Relaxed surfaces of IrCo2 (P-3m1)

Miller indices refer to the conventional cell with roughly a = 2.6 Å, c = 12.3 Å. A slab's termination, or an adsorbate's site, needn't be the most stable one. Unless it was free, the lattice is the bulk crystal's, which may come from another functional.

A (0001) slab (8 Co and 4 Ir atoms), relaxed in r2SCAN:
12
Lattice="2.622 0 0 -1.311 2.2707 0 0 0 36.8842" pbc="T T F"
Ir 0 1.514 7.17
Co 0 0 9.237
Co 1.311 0.757 11.243
Co 0 1.514 13.215
Co 0 0 15.187
Ir 1.311 0.757 17.29
Ir 0 1.514 19.594
Co 0 0 21.697
Co 1.311 0.757 23.669
Co 0 1.514 25.642
Co 0 0 27.647
Ir 1.311 0.757 29.715

A (0001) slab with H added as an adsorbate (56 Co, 1 H and 28 Ir atoms, net moment 0.1 μB), relaxed in r2SCAN with the first 42 atoms held:
85
Lattice="-1.311 6.8121 0 -6.555 2.2707 0 0 0 36.8842" pbc="T T F"
Ir -2.622 1.514 5.92
Ir -6.555 3.785 5.92
Ir -3.933 3.785 5.92
Ir -1.311 3.785 5.92
Ir -5.244 6.055 5.92
Ir -2.622 6.055 5.92
Ir -6.555 8.326 5.92
Co 0 0 7.987
Co -3.933 2.271 7.987
Co -1.311 2.271 7.987
Co -5.244 4.541 7.987
Co -2.622 4.541 7.987
Co -6.555 6.812 7.987
Co -3.933 6.812 7.987
Co -1.311 0.757 9.993
Co -5.244 3.028 9.993
Co -2.622 3.028 9.993
Co -6.555 5.298 9.993
Co -3.933 5.298 9.993
Co -1.311 5.298 9.993
Co -5.244 7.569 9.993
Co -2.622 1.514 11.965
Co -6.555 3.785 11.965
Co -3.933 3.785 11.965
Co -1.311 3.785 11.965
Co -5.244 6.055 11.965
Co -2.622 6.055 11.965
Co -6.555 8.326 11.965
Co 0 0 13.937
Co -3.933 2.271 13.937
Co -1.311 2.271 13.937
Co -5.244 4.541 13.937
Co -2.622 4.541 13.937
Co -6.555 6.812 13.937
Co -3.933 6.812 13.937
Ir -1.311 0.757 16.04
Ir -5.244 3.028 16.04
Ir -2.622 3.028 16.04
Ir -6.555 5.298 16.04
Ir -3.933 5.298 16.04
Ir -1.311 5.298 16.04
Ir -5.244 7.569 16.04
Ir -2.622 1.514 18.34
Ir -6.555 3.784 18.34
Ir -3.933 3.785 18.34
Ir -1.311 3.784 18.34
Ir -5.244 6.055 18.34
Ir -2.622 6.055 18.34
Ir -6.555 8.326 18.34
Co -3.933 2.271 20.447
Co -1.31 2.271 20.447
Co -5.244 4.541 20.446
Co -2.621 4.541 20.447
Co -6.556 6.813 20.447
Co -3.933 6.811 20.447
Co -1.312 6.811 20.447
Co -1.312 0.757 22.421
Co -5.246 3.028 22.421
Co -2.622 3.027 22.421
Co -6.553 5.3 22.421
Co -3.932 5.296 22.421
Co -1.311 5.298 22.424
Co -5.243 7.569 22.421
Co -2.622 1.514 24.396
Co -6.56 3.788 24.393
Co -3.934 3.778 24.393
Co -1.311 3.782 24.397
Co -5.238 6.058 24.393
Co -2.624 6.056 24.397
Co -6.553 8.327 24.397
Co -6.546 2.277 26.384
Co -3.919 2.264 26.418
Co -1.324 2.261 26.418
Co -5.244 4.541 26.389
Co -2.632 4.546 26.384
Co -6.554 6.801 26.384
Co -3.935 6.828 26.418
Ir -1.311 5.298 28.439
Ir -1.287 0.741 28.514
Ir -5.253 3.034 28.453
Ir -2.62 3.056 28.514
Ir -6.545 5.303 28.453
Ir -3.934 5.288 28.453
Ir -5.27 7.556 28.514
H -2.622 1.514 29.55

A (0001) slab with H added as an adsorbate (56 Co, 1 H and 28 Ir atoms), relaxed in r2SCAN with the first 42 atoms held:
85
Lattice="-1.311 6.8121 0 -6.555 2.2707 0 0 0 36.8842" pbc="T T F"
Ir -2.622 1.514 5.92
Ir -6.555 3.785 5.92
Ir -3.933 3.785 5.92
Ir -1.311 3.785 5.92
Ir -5.244 6.055 5.92
Ir -2.622 6.055 5.92
Ir -6.555 8.326 5.92
Co 0 0 7.987
Co -3.933 2.271 7.987
Co -1.311 2.271 7.987
Co -5.244 4.541 7.987
Co -2.622 4.541 7.987
Co -6.555 6.812 7.987
Co -3.933 6.812 7.987
Co -1.311 0.757 9.993
Co -5.244 3.028 9.993
Co -2.622 3.028 9.993
Co -6.555 5.298 9.993
Co -3.933 5.298 9.993
Co -1.311 5.298 9.993
Co -5.244 7.569 9.993
Co -2.622 1.514 11.965
Co -6.555 3.785 11.965
Co -3.933 3.785 11.965
Co -1.311 3.785 11.965
Co -5.244 6.055 11.965
Co -2.622 6.055 11.965
Co -6.555 8.326 11.965
Co 0 0 13.937
Co -3.933 2.271 13.937
Co -1.311 2.271 13.937
Co -5.244 4.541 13.937
Co -2.622 4.541 13.937
Co -6.555 6.812 13.937
Co -3.933 6.812 13.937
Ir -1.311 0.757 16.04
Ir -5.244 3.028 16.04
Ir -2.622 3.028 16.04
Ir -6.555 5.298 16.04
Ir -3.933 5.298 16.04
Ir -1.311 5.298 16.04
Ir -5.244 7.569 16.04
Ir -2.622 1.514 18.342
Ir -6.555 3.785 18.343
Ir -3.933 3.784 18.342
Ir -1.311 3.785 18.342
Ir -5.244 6.055 18.342
Ir -2.622 6.055 18.343
Ir -6.555 8.326 18.343
Co 0 0 20.451
Co -3.933 2.27 20.45
Co -1.311 2.271 20.45
Co -5.243 4.542 20.451
Co -2.622 4.542 20.45
Co -6.555 6.811 20.451
Co -3.934 6.813 20.451
Co -1.312 0.758 22.426
Co -5.243 3.028 22.426
Co -2.622 3.028 22.425
Co -6.554 5.296 22.428
Co -3.931 5.3 22.428
Co -1.311 5.298 22.426
Co -5.246 7.57 22.428
Co -2.625 1.513 24.399
Co -6.555 3.777 24.405
Co -3.932 3.788 24.399
Co -1.309 3.782 24.399
Co -5.244 6.055 24.405
Co -2.616 6.059 24.405
Co -6.561 8.329 24.405
Co 0 0 26.447
Co -3.939 2.269 26.399
Co -1.307 2.266 26.399
Co -5.245 4.532 26.401
Co -2.621 4.547 26.399
Co -6.563 6.818 26.401
Co -3.924 6.816 26.401
Ir -2.622 3.028 28.449
Ir -1.336 0.774 28.528
Ir -5.217 3.041 28.528
Ir -6.556 5.307 28.456
Ir -3.94 5.293 28.456
Ir -1.313 5.269 28.528
Ir -5.236 7.565 28.456
H 0 0 29.566

A (0001) slab with H added as an adsorbate (56 Co, 1 H and 28 Ir atoms, net moment 0.1 μB), relaxed in r2SCAN with the first 42 atoms held:
85
Lattice="-1.311 6.8121 0 -6.555 2.2707 0 0 0 36.8842" pbc="T T F"
Ir -2.622 1.514 5.92
Ir -6.555 3.785 5.92
Ir -3.933 3.785 5.92
Ir -1.311 3.785 5.92
Ir -5.244 6.055 5.92
Ir -2.622 6.055 5.92
Ir -6.555 8.326 5.92
Co 0 0 7.987
Co -3.933 2.271 7.987
Co -1.311 2.271 7.987
Co -5.244 4.541 7.987
Co -2.622 4.541 7.987
Co -6.555 6.812 7.987
Co -3.933 6.812 7.987
Co -1.311 0.757 9.993
Co -5.244 3.028 9.993
Co -2.622 3.028 9.993
Co -6.555 5.298 9.993
Co -3.933 5.298 9.993
Co -1.311 5.298 9.993
Co -5.244 7.569 9.993
Co -2.622 1.514 11.965
Co -6.555 3.785 11.965
Co -3.933 3.785 11.965
Co -1.311 3.785 11.965
Co -5.244 6.055 11.965
Co -2.622 6.055 11.965
Co -6.555 8.326 11.965
Co 0 0 13.937
Co -3.933 2.271 13.937
Co -1.311 2.271 13.937
Co -5.244 4.541 13.937
Co -2.622 4.541 13.937
Co -6.555 6.812 13.937
Co -3.933 6.812 13.937
Ir -1.311 0.757 16.04
Ir -5.244 3.028 16.04
Ir -2.622 3.028 16.04
Ir -6.555 5.298 16.04
Ir -3.933 5.298 16.04
Ir -1.311 5.298 16.04
Ir -5.244 7.569 16.04
Ir -2.623 1.514 18.339
Ir -6.556 3.784 18.34
Ir -3.934 3.784 18.34
Ir -1.312 3.785 18.339
Ir -5.245 6.055 18.34
Ir -2.623 6.055 18.34
Ir -6.556 8.326 18.34
Co -3.935 2.268 20.446
Co -1.314 2.271 20.446
Co -5.245 4.541 20.446
Co -2.623 4.541 20.445
Co -6.556 6.812 20.445
Co -3.934 6.813 20.445
Co -1.314 6.812 20.445
Co -1.31 0.758 22.418
Co -5.246 3.029 22.418
Co -2.626 3.029 22.419
Co -6.555 5.298 22.419
Co -3.932 5.299 22.418
Co -1.31 5.298 22.417
Co -5.244 7.567 22.421
Co -2.624 1.516 24.394
Co -6.555 3.785 24.392
Co -3.944 3.79 24.392
Co -1.315 3.782 24.387
Co -5.246 6.047 24.396
Co -2.619 6.059 24.389
Co -6.554 8.324 24.39
Co -6.544 2.283 26.399
Co -3.926 2.272 26.376
Co -1.288 2.277 26.4
Co -5.258 4.532 26.43
Co -2.622 4.534 26.38
Co -6.563 6.823 26.376
Co -3.923 6.806 26.382
Ir -1.328 0.749 28.446
Ir -2.623 3.029 28.444
Ir -3.919 5.305 28.448
Ir -1.311 5.29 28.437
Ir -5.246 7.576 28.432
Ir -5.235 3.006 28.547
Ir -6.565 5.322 28.543
H -5.958 4.126 29.697

A (0001) slab with S added as an adsorbate (56 Co, 28 Ir and 1 S atoms, net moment 2 μB), relaxed in r2SCAN with the first 42 atoms held:
85
Lattice="-1.311 6.8121 0 -6.555 2.2707 0 0 0 36.8842" pbc="T T F"
Ir -2.622 1.514 5.92
Ir -6.555 3.785 5.92
Ir -3.933 3.785 5.92
Ir -1.311 3.785 5.92
Ir -5.244 6.055 5.92
Ir -2.622 6.055 5.92
Ir -6.555 8.326 5.92
Co 0 0 7.987
Co -3.933 2.271 7.987
Co -1.311 2.271 7.987
Co -5.244 4.541 7.987
Co -2.622 4.541 7.987
Co -6.555 6.812 7.987
Co -3.933 6.812 7.987
Co -1.311 0.757 9.993
Co -5.244 3.028 9.993
Co -2.622 3.028 9.993
Co -6.555 5.298 9.993
Co -3.933 5.298 9.993
Co -1.311 5.298 9.993
Co -5.244 7.569 9.993
Co -2.622 1.514 11.965
Co -6.555 3.785 11.965
Co -3.933 3.785 11.965
Co -1.311 3.785 11.965
Co -5.244 6.055 11.965
Co -2.622 6.055 11.965
Co -6.555 8.326 11.965
Co 0 0 13.937
Co -3.933 2.271 13.937
Co -1.311 2.271 13.937
Co -5.244 4.541 13.937
Co -2.622 4.541 13.937
Co -6.555 6.812 13.937
Co -3.933 6.812 13.937
Ir -1.311 0.757 16.04
Ir -5.244 3.028 16.04
Ir -2.622 3.028 16.04
Ir -6.555 5.298 16.04
Ir -3.933 5.298 16.04
Ir -1.311 5.298 16.04
Ir -5.244 7.569 16.04
Ir -2.622 1.514 18.344
Ir -6.555 3.784 18.342
Ir -3.933 3.785 18.342
Ir -1.311 3.784 18.34
Ir -5.244 6.055 18.342
Ir -2.622 6.055 18.34
Ir -6.555 8.326 18.34
Co -3.937 2.272 20.449
Co -1.308 2.274 20.449
Co -5.244 4.541 20.448
Co -2.62 4.543 20.449
Co -6.557 6.813 20.449
Co -3.932 6.808 20.449
Co -1.311 6.81 20.449
Co -1.314 0.761 22.422
Co -5.25 3.029 22.422
Co -2.624 3.024 22.422
Co -6.551 5.303 22.422
Co -3.931 5.293 22.422
Co -1.311 5.298 22.426
Co -5.239 7.569 22.422
Co -2.622 1.514 24.398
Co -6.569 3.795 24.397
Co -3.935 3.767 24.397
Co -1.313 3.773 24.397
Co -5.228 6.062 24.397
Co -2.631 6.062 24.397
Co -6.544 8.33 24.397
Co -6.521 2.271 26.351
Co -3.911 2.266 26.42
Co -1.326 2.254 26.42
Co -5.244 4.541 26.373
Co -2.639 4.571 26.351
Co -6.572 6.783 26.351
Co -3.94 6.833 26.42
Ir -5.272 3.041 28.418
Ir -6.53 5.316 28.418
Ir -3.931 5.268 28.418
Ir -1.311 5.298 28.372
Ir -1.263 0.73 28.602
Ir -2.623 3.082 28.602
Ir -5.291 7.541 28.602
S -2.622 1.514 30.234

A (0001) slab with S added as an adsorbate (56 Co, 28 Ir and 1 S atoms, net moment 1.9 μB), relaxed in r2SCAN with the first 42 atoms held:
85
Lattice="-1.311 6.8121 0 -6.555 2.2707 0 0 0 36.8842" pbc="T T F"
Ir -2.622 1.514 5.92
Ir -6.555 3.785 5.92
Ir -3.933 3.785 5.92
Ir -1.311 3.785 5.92
Ir -5.244 6.055 5.92
Ir -2.622 6.055 5.92
Ir -6.555 8.326 5.92
Co 0 0 7.987
Co -3.933 2.271 7.987
Co -1.311 2.271 7.987
Co -5.244 4.541 7.987
Co -2.622 4.541 7.987
Co -6.555 6.812 7.987
Co -3.933 6.812 7.987
Co -1.311 0.757 9.993
Co -5.244 3.028 9.993
Co -2.622 3.028 9.993
Co -6.555 5.298 9.993
Co -3.933 5.298 9.993
Co -1.311 5.298 9.993
Co -5.244 7.569 9.993
Co -2.622 1.514 11.965
Co -6.555 3.785 11.965
Co -3.933 3.785 11.965
Co -1.311 3.785 11.965
Co -5.244 6.055 11.965
Co -2.622 6.055 11.965
Co -6.555 8.326 11.965
Co 0 0 13.937
Co -3.933 2.271 13.937
Co -1.311 2.271 13.937
Co -5.244 4.541 13.937
Co -2.622 4.541 13.937
Co -6.555 6.812 13.937
Co -3.933 6.812 13.937
Ir -1.311 0.757 16.04
Ir -5.244 3.028 16.04
Ir -2.622 3.028 16.04
Ir -6.555 5.298 16.04
Ir -3.933 5.298 16.04
Ir -1.311 5.298 16.04
Ir -5.244 7.569 16.04
Ir -2.622 1.514 18.34
Ir -6.555 3.784 18.341
Ir -3.933 3.785 18.34
Ir -1.311 3.784 18.34
Ir -5.244 6.055 18.339
Ir -2.622 6.055 18.341
Ir -6.555 8.326 18.341
Co 0 0 20.446
Co -3.932 2.271 20.447
Co -1.312 2.272 20.447
Co -5.242 4.543 20.447
Co -2.622 4.54 20.447
Co -6.555 6.81 20.447
Co -3.935 6.813 20.447
Co -1.31 0.756 22.418
Co -5.245 3.028 22.418
Co -2.622 3.028 22.42
Co -6.553 5.296 22.42
Co -3.932 5.302 22.42
Co -1.31 5.299 22.418
Co -5.247 7.568 22.42
Co -2.622 1.515 24.39
Co -6.557 3.774 24.393
Co -3.932 3.784 24.39
Co -1.312 3.784 24.39
Co -5.244 6.055 24.4
Co -2.612 6.059 24.393
Co -6.563 8.333 24.393
Co 0 0 26.413
Co -3.94 2.264 26.372
Co -1.302 2.268 26.372
Co -5.261 4.528 26.384
Co -2.624 4.551 26.372
Co -6.559 6.833 26.384
Co -3.913 6.805 26.384
Ir -2.622 3.028 28.402
Ir -6.554 5.325 28.414
Ir -3.956 5.286 28.414
Ir -5.222 7.555 28.414
Ir -1.371 0.797 28.587
Ir -5.179 3.059 28.587
Ir -1.316 5.226 28.587
S 0 0 30.196
